Relaxed surfaces of InGaS2 (P2/m)

Miller indices refer to the conventional cell with roughly a = 4.6 Å, b = 3.8 Å, c = 10.1 Å, beta = 90.5°. A slab's termination, or an adsorbate's site, needn't be the most stable one. Unless it was free, the lattice is the bulk crystal's, which may come from another functional.

A (100) slab (6 Ga, 6 In and 12 S atoms), relaxed in r2SCAN+rVV10 with the first 12 atoms held:
24
Lattice="3.7764 0 0 0 10.0622 0 0 0 30.4196" pbc="T T F"
S 1.888 1.603 11.971
Ga 1.888 6.059 12.266
In 0 1.074 13.563
S 0 6.339 13.648
S 0 3.346 14.602
In 0 8.611 14.687
Ga 1.888 3.626 15.983
S 1.888 8.083 16.278
S 1.888 1.414 16.772
Ga 1.888 5.871 17.067
In 0 0.885 18.364
S 0 6.151 18.449
S 1.888 1.52 6.886
In 0 1.617 8.333
S 0 3.752 9.756
In 0 9.411 10.103
S 1.888 7.975 10.97
Ga 1.888 3.856 11.131
In 0 8.45 19.576
S 0 2.766 20.042
Ga 1.888 4.116 20.461
S 1.888 8.183 21.167
Ga 1.888 6.025 22.077
S 0 5.717 23.26

A (101) slab (6 Ga, 6 In and 12 S atoms), relaxed in r2SCAN+rVV10 with the first 10 atoms held:
24
Lattice="3.7764 0 0 0 10.9791 0 0 0 28.5805" pbc="T T F"
S 1.888 2.599 11.57
S 1.888 10.31 12.61
In 0 2.819 13.233
S 0 5.317 13.174
Ga 1.888 6.173 14.294
Ga 1.888 8.666 14.287
In 0 1.04 15.348
S 0 9.522 15.407
S 1.888 4.529 15.97
S 1.888 1.261 17.01
S 1.888 0.381 7.054
In 0 0.872 8.426
S 0 3.527 8.635
Ga 1.888 4.109 9.834
Ga 1.888 6.512 10.299
S 0 7.816 10.292
In 0 10.457 10.889
In 0 4.382 17.692
S 0 7.022 18.288
Ga 1.888 8.327 18.281
Ga 1.888 10.729 18.747
S 0 0.333 19.946
In 0 2.988 20.154
S 1.888 3.478 21.526

A (102) slab (16 Ga, 16 In and 32 S atoms), relaxed in r2SCAN+rVV10:
64
Lattice="7.5529 0 0 0 13.6383 0 0 0 27.7518" pbc="T T F"
S 0.005 1.546 6.386
S 3.781 1.596 6.397
In 0.005 8.569 6.706
Ga 1.896 1.142 7.504
Ga 5.667 1.142 7.504
S 1.824 6.823 7.854
S 5.739 6.823 7.854
In 3.781 8.289 8.083
S 1.914 13.52 9.338
S 5.649 13.52 9.338
In 0.005 10.074 9.514
S 0.005 3.119 9.902
S 3.781 3.171 9.916
In 3.781 10.233 10.021
Ga 1.788 6.558 10.157
Ga 5.775 6.558 10.157
In 0.005 0.779 10.821
S 3.781 7.703 10.841
In 3.781 0.84 10.857
Ga 1.875 4.226 10.907
Ga 5.688 4.226 10.907
S 0.005 7.825 10.926
S 1.82 10.824 11.401
S 5.743 10.824 11.401
S 1.893 2.983 12.884
S 5.67 2.983 12.884
In 0.005 13.133 13.285
In 3.781 13.112 13.293
S 0.005 6.057 13.446
S 3.781 6.075 13.427
Ga 1.888 9.647 13.44
Ga 5.675 9.647 13.44
Ga 1.888 7.246 14.258
Ga 5.675 7.246 14.258
S 0.005 10.836 14.252
S 3.781 10.818 14.271
In 0.005 3.761 14.413
In 3.781 3.781 14.407
S 1.893 0.271 14.816
S 5.67 0.271 14.816
S 1.82 6.07 16.297
S 5.743 6.07 16.297
In 3.781 2.415 16.843
S 0.005 9.068 16.773
Ga 1.875 12.667 16.793
Ga 5.688 12.667 16.793
In 0.005 2.476 16.877
S 3.781 9.19 16.859
Ga 1.788 10.335 17.543
Ga 5.775 10.335 17.543
In 3.781 6.66 17.677
S 0.005 0.136 17.797
S 3.781 0.084 17.784
In 0.005 6.818 18.184
S 1.913 3.373 18.361
S 5.649 3.373 18.361
In 3.781 8.603 19.616
S 1.823 10.068 19.845
S 5.739 10.068 19.845
Ga 1.896 2.112 20.195
Ga 5.667 2.112 20.195
In 0.005 8.321 20.993
S 0.005 1.69 21.306
S 3.781 1.676 21.31
